Relaxed point defects in Lu3CoC4 (Immm)

Each is one defect in a periodic cell, named by the atoms that it adds and removes. Nearby atoms may have rearranged, and its site needn't be the most stable one. Unless it was free, the lattice is the bulk crystal's, which may come from another functional.

One C vacancy (C31Co8Lu24, net moment 0.7 μB), relaxed in r2SCAN:
63
Lattice="1.786 -6.7063 6.2214 3.5719 -13.4125 0 10.709 -4.4727 0" pbc="T T T"
Co 12.513 -15.662 0.019
Lu 10.707 -13.438 0
Co 5.337 -11.189 0.004
Co 8.961 -11.163 0.008
Co 5.304 -6.688 0.003
Co 8.938 -6.73 0.011
Lu 7.143 -4.481 0.004
Lu 10.701 -4.481 0.005
Co 5.343 -2.254 0.001
Co 1.793 -2.21 0.003
Co 12.493 -11.238 0.054
C 12.501 -14.187 1.545
C 5.371 -14.146 1.544
C 8.929 -14.149 1.549
C 5.351 -12.69 1.548
C 8.929 -12.687 1.548
C 5.35 -9.675 1.532
C 8.936 -9.672 1.528
C 5.336 -8.214 1.537
C 8.926 -8.224 1.524
C 1.784 -5.224 1.502
C 5.344 -5.202 1.529
C 8.91 -5.233 1.548
C 5.351 -3.751 1.527
C 1.78 -3.749 1.535
C 12.508 -17.184 1.569
C 12.489 -12.758 1.599
Lu 7.144 -15.667 2.302
Lu 10.711 -15.661 2.329
Lu 3.577 -11.16 2.324
Lu 7.14 -11.169 2.315
Lu 10.713 -11.187 2.314
Lu 3.564 -6.704 2.313
Lu 7.123 -6.731 2.307
Lu 10.713 -6.712 2.309
Lu 5.348 -17.885 3.903
Lu 8.92 -17.888 3.916
Lu 12.439 -17.923 3.915
Lu 5.411 -13.438 3.913
Lu 8.928 -13.414 3.915
Lu 12.517 -13.446 3.93
Lu 5.33 -8.963 3.905
Lu 8.932 -8.943 3.914
C 3.578 -10.435 4.575
C 10.723 -20.861 4.677
C 14.286 -20.811 4.654
C 7.141 -19.381 4.693
C 10.709 -19.395 4.675
C 14.278 -19.329 4.704
C 7.14 -16.385 4.673
C 10.717 -16.381 4.692
C 7.12 -14.916 4.672
C 10.675 -14.914 4.696
C 7.131 -11.901 4.685
C 10.702 -11.917 4.689
C 10.717 -10.454 4.689
C 7.175 -10.44 4.688
C 3.57 -7.425 4.694
Lu 8.944 -20.113 6.22
Lu 5.354 -15.661 6.213
Lu 8.911 -15.651 6.211
Lu 12.549 -15.633 6.161
Lu 5.298 -11.158 6.155
